Relaxed structures: Fm-3m Au(110) on P3121 AlPO4(10-10)

9 cells of Au(110) on 2 of AlPO4(10-10), with [3-3-2] along [1-210]; the film is strained by +2.3% and −3.3% in the plane and +1.0% along its normal. The learned potential PET-MAD placed the film on the substrate, for up to three pairs of terminations. DFT then relaxed up to 6 Å on each side of the interface, with the rest of the substrate held and the rest of the film rigid, and the same atoms of each slab alone.

The interface (Al30Au72O120P30), relaxed in r2SCAN+rVV10:
252
Lattice="-9.7838 0 0 -4.8919 -10.8831 0 0 0 50.4" pbc="T T F"
O -10.176 -8.422 7.382
O -5.284 -8.422 7.382
O -12.224 -9.563 8.42
O -7.332 -9.563 8.42
P -10.748 -9.072 8.547
P -5.856 -9.072 8.547
O -10.012 -10.379 9.054
O -5.12 -10.379 9.054
Al -13.246 -10.636 9.222
Al -8.354 -10.636 9.222
O -6.077 -2.436 9.757
O -1.185 -2.436 9.757
O -10.733 -8.172 9.851
O -5.841 -8.172 9.851
O -7.878 -0.761 10.483
O -2.986 -0.761 10.483
P -6.938 -1.979 10.842
P -2.046 -1.979 10.842
Al -11.24 -8.152 11.446
Al -6.348 -8.152 11.446
O -7.905 -3.033 11.428
O -3.013 -3.033 11.428
O -12.901 -8.756 11.618
O -8.009 -8.756 11.618
O -6.146 -1.396 12.087
O -1.255 -1.396 12.087
O -11.047 -6.673 12.271
O -6.155 -6.673 12.271
O -10.236 -9.496 12.567
O -5.344 -9.496 12.567
O -10.211 -4.355 12.673
O -5.319 -4.355 12.673
Al -8.631 -3.626 12.849
Al -3.739 -3.626 12.849
P -13.592 -9.172 12.918
P -8.7 -9.172 12.918
P -11.093 -5.462 13.22
P -6.201 -5.462 13.22
Al -6.325 -0.159 13.225
Al -1.433 -0.159 13.225
O -7.632 -4.98 13.408
O -2.74 -4.98 13.408
O -12.861 -10.389 13.476
O -7.969 -10.389 13.476
O -8.68 -8.022 13.905
O -3.788 -8.022 13.905
O -8.706 -2.341 14.066
O -3.814 -2.341 14.066
O -10.574 -5.953 14.576
O -5.682 -5.953 14.576
O -5.588 -0.669 14.712
O -0.696 -0.669 14.712
Al -9.595 -7.255 15.193
Al -4.703 -7.255 15.193
P -9.592 -1.814 15.193
P -4.7 -1.814 15.193
O -10.48 -2.959 15.675
O -5.588 -2.959 15.675
O -10.574 -8.558 15.811
O -5.682 -8.558 15.811
O -8.701 -1.303 16.318
O -3.809 -1.303 16.318
O -8.63 -6.586 16.468
O -3.738 -6.586 16.468
O -12.523 -9.581 16.936
O -7.631 -9.581 16.936
O -7.796 -4.297 16.95
O -2.904 -4.297 16.95
P -11.103 -9.069 17.146
P -6.211 -9.069 17.146
Al -11.101 -3.628 17.148
Al -6.209 -3.628 17.148
P -8.657 -5.442 17.477
P -3.765 -5.442 17.477
Al -8.655 0 17.475
Al -3.763 0 17.475
O -10.242 -10.214 17.674
O -5.35 -10.214 17.674
O -10.077 -4.93 17.687
O -5.185 -4.93 17.687
O -11.076 -7.925 18.155
O -6.184 -7.925 18.155
O -6.255 -2.325 18.305
O -1.363 -2.325 18.305
O -8.128 -5.953 18.812
O -3.236 -5.953 18.812
O -8.034 -0.669 18.948
O -3.142 -0.669 18.948
Al -12.041 -7.255 19.43
Al -7.149 -7.255 19.43
P -7.146 -1.814 19.43
P -2.255 -1.814 19.43
O -8.034 -2.959 19.911
O -3.142 -2.959 19.911
O -13.02 -8.558 20.048
O -8.128 -8.558 20.048
O -6.255 -1.303 20.555
O -1.363 -1.303 20.555
O -11.076 -6.586 20.705
O -6.184 -6.586 20.705
O -10.077 -9.581 21.173
O -5.185 -9.581 21.173
O -10.242 -4.297 21.186
O -5.35 -4.297 21.186
P -13.549 -9.069 21.382
P -8.657 -9.069 21.382
Al -8.655 -3.628 21.385
Al -3.763 -3.628 21.385
P -11.103 -5.442 21.714
P -6.211 -5.442 21.714
Al -6.209 0 21.712
Al -1.317 0 21.712
O -12.688 -10.214 21.91
O -7.796 -10.214 21.91
O -7.631 -4.93 21.924
O -2.739 -4.93 21.924
O -8.63 -7.925 22.392
O -3.738 -7.925 22.392
O -8.701 -2.325 22.541
O -3.809 -2.325 22.541
O -10.574 -5.953 23.049
O -5.682 -5.953 23.049
O -5.588 -0.669 23.185
O -0.696 -0.669 23.185
Al -9.595 -7.255 23.666
Al -4.703 -7.255 23.666
P -9.592 -1.814 23.666
P -4.7 -1.814 23.666
O -10.48 -2.959 24.148
O -5.588 -2.959 24.148
O -10.574 -8.558 24.284
O -5.682 -8.558 24.284
O -8.701 -1.282 24.792
O -3.826 -1.292 24.806
O -3.733 -6.596 24.94
O -8.583 -6.546 24.87
O -7.872 -4.184 25.2
O -3.04 -4.211 25.174
O -7.644 -9.538 25.439
O -12.508 -9.491 25.518
P -6.208 -9.071 25.626
Al -6.267 -3.554 25.628
Al -11.219 -3.531 25.621
P -11.059 -9.03 25.665
P -8.6 -5.367 25.824
P -3.721 -5.387 25.854
Al -13.528 -10.853 25.982
Al -3.717 -0.016 26.04
O -5.348 -10.221 26.113
O -10.147 -5.055 26.119
O -10.203 -10.174 26.182
O -5.26 -5.064 26.203
O -6.115 -7.904 26.613
O -10.955 -7.829 26.626
O -1.667 -2.61 26.983
O -6.294 -2.474 26.965
O -7.895 -5.792 27.101
O -2.982 -5.727 27.136
Al -11.097 -6.265 27.33
Al -6.258 -6.379 27.36
O -7.895 -0.643 27.375
O -3.036 -0.611 27.47
O -8.577 -3.138 27.748
P -7.503 -2.026 27.862
P -2.02 -1.588 28.159
O -0.802 -0.951 28.671
O -10.359 -5.912 28.789
O -5.559 -6.308 28.881
O -2.867 -2.381 29.155
O -7.247 -2.06 29.372
Al -8.345 -3.512 29.549
O -4.938 -4.059 29.73
O -7.299 -4.854 29.822
P -5.82 -5.274 30.041
P -10.666 -5.25 30.184
O -2.373 -4.932 30.194
O -9.886 -3.907 30.207
Al -3.394 -3.488 30.389
O -10.234 -6.212 31.246
O -5.59 -5.911 31.367
Au -3.553 -2.93 32.758
Au -0.914 -1.784 32.849
Au -10.168 -10.178 32.943
Au -4.794 -7.814 32.92
Au -7.99 -0.575 32.885
Au -7.5 -8.953 32.958
Au -11.926 -6.679 32.99
Au -8.909 -5.38 33.029
Au -6.26 -4.143 32.963
Au -5.295 -10.24 34.172
Au -12.396 -9.068 34.241
Au -11.222 -4.194 34.223
Au -8.501 -2.947 34.216
Au -5.776 -1.736 34.193
Au -3.083 -0.527 34.212
Au -9.646 -7.794 34.303
Au -4.135 -5.352 34.339
Au -6.864 -6.597 34.389
Au -3.624 -2.924 35.73
Au -0.911 -1.746 35.747
Au -10.181 -10.232 35.799
Au -7.433 -9.022 35.815
Au -4.721 -7.825 35.794
Au -11.769 -6.596 35.805
Au -9.076 -5.36 35.819
Au -6.328 -4.139 35.803
Au -7.996 -0.55 35.786
Au -5.267 -10.233 37.211
Au -12.345 -9.01 37.219
Au -9.609 -7.806 37.228
Au -4.164 -5.37 37.231
Au -11.259 -4.14 37.204
Au -8.525 -2.947 37.21
Au -5.809 -1.746 37.212
Au -3.091 -0.55 37.197
Au -6.888 -6.573 37.258
Au -10.158 -10.211 38.698
Au -7.44 -9.002 38.698
Au -4.723 -7.793 38.698
Au -11.789 -6.584 38.698
Au -9.071 -5.374 38.698
Au -6.353 -4.165 38.698
Au -3.635 -2.956 38.698
Au -0.918 -1.747 38.698
Au -7.984 -0.537 38.698
Au -5.265 -10.212 40.137
Au -12.331 -9.002 40.137
Au -9.613 -7.793 40.137
Au -6.896 -6.584 40.137
Au -4.178 -5.375 40.137
Au -11.244 -4.166 40.137
Au -8.526 -2.956 40.137
Au -5.809 -1.747 40.137
Au -3.091 -0.538 40.137
Au -10.158 -10.215 41.712
Au -7.441 -9.006 41.712
Au -4.723 -7.797 41.712
Au -11.789 -6.587 41.712
Au -9.071 -5.378 41.712
Au -6.353 -4.169 41.712
Au -3.636 -2.96 41.712
Au -0.918 -1.75 41.712
Au -7.984 -0.541 41.712
Au -5.266 -10.215 43.01
Au -12.333 -9.006 43.01
Au -9.615 -7.797 43.01
Au -6.897 -6.588 43.01
Au -4.179 -5.378 43.01
Au -11.245 -4.169 43.01
Au -8.528 -2.96 43.01
Au -5.81 -1.751 43.01
Au -3.092 -0.541 43.01

The strained slab of Fm-3m Au(110) alone (Au72), relaxed in r2SCAN+rVV10:
72
Lattice="-9.7838 0 0 -4.8919 -10.8831 0 0 0 24" pbc="T T F"
Au -10.173 -10.213 6.978
Au -7.455 -9.004 6.978
Au -4.738 -7.795 6.978
Au -11.804 -6.585 6.978
Au -9.086 -5.376 6.978
Au -6.368 -4.167 6.978
Au -3.651 -2.958 6.978
Au -0.933 -1.749 6.978
Au -7.999 -0.539 6.978
Au -5.281 -10.213 8.274
Au -12.347 -9.004 8.274
Au -9.63 -7.795 8.274
Au -6.912 -6.585 8.274
Au -4.194 -5.376 8.274
Au -11.26 -4.167 8.274
Au -8.543 -2.958 8.274
Au -5.825 -1.748 8.274
Au -3.107 -0.539 8.274
Au -10.173 -10.212 9.84
Au -7.456 -9.003 9.84
Au -4.738 -7.794 9.84
Au -11.804 -6.585 9.84
Au -9.086 -5.375 9.84
Au -6.369 -4.166 9.84
Au -3.651 -2.957 9.84
Au -0.933 -1.748 9.84
Au -7.999 -0.538 9.84
Au -5.281 -10.212 11.252
Au -12.348 -9.003 11.252
Au -9.63 -7.794 11.252
Au -6.912 -6.585 11.252
Au -4.194 -5.375 11.252
Au -11.26 -4.166 11.252
Au -8.543 -2.957 11.252
Au -5.825 -1.748 11.252
Au -3.107 -0.538 11.252
Au -10.173 -10.212 12.746
Au -7.456 -9.003 12.746
Au -4.738 -7.794 12.746
Au -11.804 -6.585 12.746
Au -9.086 -5.375 12.746
Au -6.369 -4.166 12.746
Au -3.651 -2.957 12.746
Au -0.933 -1.748 12.746
Au -7.999 -0.538 12.746
Au -5.28 -10.213 14.185
Au -12.347 -9.003 14.185
Au -9.629 -7.794 14.185
Au -6.911 -6.585 14.185
Au -4.193 -5.376 14.185
Au -11.259 -4.167 14.185
Au -8.542 -2.957 14.185
Au -5.824 -1.748 14.185
Au -3.106 -0.539 14.185
Au -10.174 -10.216 15.76
Au -7.456 -9.007 15.76
Au -4.738 -7.798 15.76
Au -11.804 -6.588 15.76
Au -9.087 -5.379 15.76
Au -6.369 -4.17 15.76
Au -3.651 -2.961 15.76
Au -0.933 -1.751 15.76
Au -8 -0.542 15.76
Au -5.282 -10.216 17.058
Au -12.348 -9.007 17.058
Au -9.63 -7.798 17.058
Au -6.913 -6.589 17.058
Au -4.195 -5.379 17.058
Au -11.261 -4.17 17.058
Au -8.543 -2.961 17.058
Au -5.826 -1.752 17.058
Au -3.108 -0.542 17.058
